Relaxed surfaces of Y3ZrPt12 (P4/mmm)

Miller indices refer to the conventional cell with roughly a = 4.1 Å, c = 16.4 Å. A slab's termination, or an adsorbate's site, needn't be the most stable one. Unless it was free, the lattice is the bulk crystal's, which may come from another functional.

A (113) slab (60 Pt, 15 Y and 5 Zr atoms), relaxed in r2SCAN with the first 30 atoms held:
80
Lattice="5.7644 0 0 2.8822 18.4638 0 0 0 27.7259" pbc="T T F"
Pt 1.441 3.464 11.832
Pt 4.323 3.464 11.832
Y 5.764 0.923 12.117
Pt 2.882 0.956 12.134
Pt 4.323 16.912 12.436
Pt 7.206 16.912 12.436
Pt 2.882 14.415 12.743
Y 5.764 14.415 12.743
Pt 4.323 11.917 13.051
Pt 7.206 11.917 13.051
Y 2.882 9.442 13.37
Pt 5.764 9.41 13.353
Pt 1.441 6.902 13.654
Pt 4.323 6.902 13.654
Pt 2.882 4.508 14.017
Zr 5.764 4.508 14.017
Pt 1.441 2.114 14.379
Pt 4.323 2.114 14.379
Y 5.764 18.037 14.663
Pt 2.882 18.07 14.681
Pt 4.323 15.562 14.983
Pt 7.206 15.562 14.983
Y 2.882 13.065 15.29
Pt 5.764 13.065 15.29
Pt 4.323 10.567 15.597
Pt 7.206 10.567 15.597
Pt 2.882 8.06 15.899
Y 5.764 8.092 15.916
Pt 1.441 5.552 16.201
Pt 4.323 5.552 16.201
Y 5.764 17.039 7.644
Pt 2.882 16.941 7.827
Pt 4.337 14.576 8.031
Pt 7.192 14.576 8.031
Y 2.882 12.07 8.129
Pt 5.764 12.092 8.301
Pt 4.364 9.597 8.627
Pt 7.165 9.597 8.627
Pt 2.882 7.188 8.971
Zr 5.764 7.234 9.026
Pt 1.445 4.861 9.309
Pt 4.32 4.861 9.309
Y 2.882 2.328 9.469
Pt 5.764 2.331 9.649
Pt 4.333 18.357 9.759
Pt 7.196 18.357 9.759
Y 2.882 15.761 10.241
Pt 5.764 15.827 10.2
Pt 4.309 13.246 10.505
Pt 7.219 13.246 10.505
Pt 2.882 10.778 10.798
Y 5.764 10.78 10.804
Pt 1.443 8.254 11.143
Pt 4.321 8.254 11.143
Zr 2.882 5.851 11.407
Pt 5.764 5.86 11.507
Pt 5.764 3.176 16.529
Zr 2.882 3.184 16.624
Pt 1.442 0.789 16.887
Pt 4.322 0.789 16.887
Y 2.882 16.717 17.217
Pt 5.764 16.736 17.222
Pt 4.351 14.23 17.49
Pt 7.178 14.23 17.49
Pt 2.882 11.607 17.871
Y 5.764 11.653 17.948
Pt 1.445 9.134 18.11
Pt 4.319 9.134 18.11
Pt 5.764 6.71 18.383
Y 2.882 6.728 18.616
Pt 1.447 4.204 18.724
Pt 4.318 4.204 18.724
Zr 5.764 1.844 19.007
Pt 2.882 1.877 19.056
Pt 4.282 17.957 19.399
Pt 7.247 17.957 19.399
Pt 2.882 15.567 19.749
Pt 4.258 13.104 19.909
Pt 7.271 13.104 19.909
Y 5.764 15.488 19.874

A (001) slab (12 Pt, 3 Y and 1 Zr atoms), relaxed in r2SCAN with the first 6 atoms held:
16
Lattice="4.076 0 0 0 4.076 0 0 0 29.5396" pbc="T T F"
Y 0 0 11.787
Pt 2.038 2.038 11.787
Pt 2.038 0 13.85
Pt 0 2.038 13.85
Y 0 0 15.887
Pt 2.038 2.038 15.924
Y 0 0 7.57
Pt 2.038 2.038 7.8
Pt 2.038 0 9.715
Pt 0 2.038 9.715
Pt 2.038 0 17.984
Pt 0 2.038 17.984
Pt 2.038 2.038 19.94
Zr 0 0 19.974
Pt 2.038 0 21.807
Pt 0 2.038 21.807

A (112) slab (48 Pt, 12 Y and 4 Zr atoms), relaxed in r2SCAN:
64
Lattice="5.7644 0 0 0 17.3025 0 0 0 26.2091" pbc="T T F"
Y 2.882 10.402 7.673
Pt 0 10.354 7.895
Pt 1.371 16.709 8.443
Pt 4.394 16.709 8.443
Pt 1.419 8.082 8.478
Pt 4.346 8.082 8.478
Y 2.882 14.362 8.869
Pt 2.882 5.809 9.139
Pt 0 14.281 9.052
Zr 0 5.848 9.199
Pt 1.465 11.984 9.587
Pt 4.3 11.984 9.587
Pt 1.437 3.57 9.734
Pt 4.327 3.57 9.734
Y 2.882 1.052 10.18
Pt 0 1.157 10.242
Y 0 9.599 10.518
Pt 2.882 9.619 10.45
Pt 1.466 15.849 10.989
Pt 4.299 15.849 10.989
Pt 1.442 7.168 11.171
Pt 4.323 7.168 11.171
Zr 2.882 4.818 11.701
Y 0 13.391 11.713
Pt 2.882 13.409 11.664
Pt 0 4.839 11.824
Pt 1.437 2.487 12.38
Pt 4.327 2.487 12.38
Pt 1.461 11.032 12.544
Pt 4.304 11.032 12.544
Y 0 0.031 12.947
Pt 2.882 0.062 12.956
Pt 0 8.598 13.253
Y 2.882 8.63 13.262
Pt 1.421 14.931 13.665
Pt 4.343 14.931 13.665
Pt 1.445 6.174 13.829
Pt 4.32 6.174 13.829
Pt 2.882 3.821 14.385
Zr 0 3.843 14.508
Pt 0 12.554 14.545
Y 2.882 12.572 14.496
Pt 1.441 1.492 15.038
Pt 4.324 1.492 15.038
Pt 1.416 10.114 15.22
Pt 4.348 10.114 15.22
Y 2.882 16.364 15.691
Pt 0 16.344 15.759
Pt 2.882 7.504 15.967
Y 0 7.609 16.029
Pt 1.445 5.09 16.475
Pt 4.319 5.09 16.475
Pt 1.417 13.979 16.622
Pt 4.347 13.979 16.622
Zr 2.882 2.812 17.01
Pt 0 2.851 17.07
Pt 2.882 11.682 17.157
Y 0 11.601 17.34
Pt 1.463 0.578 17.731
Pt 4.301 0.578 17.731
Pt 1.512 9.254 17.767
Pt 4.253 9.254 17.767
Pt 2.882 15.609 18.314
Y 0 15.561 18.536
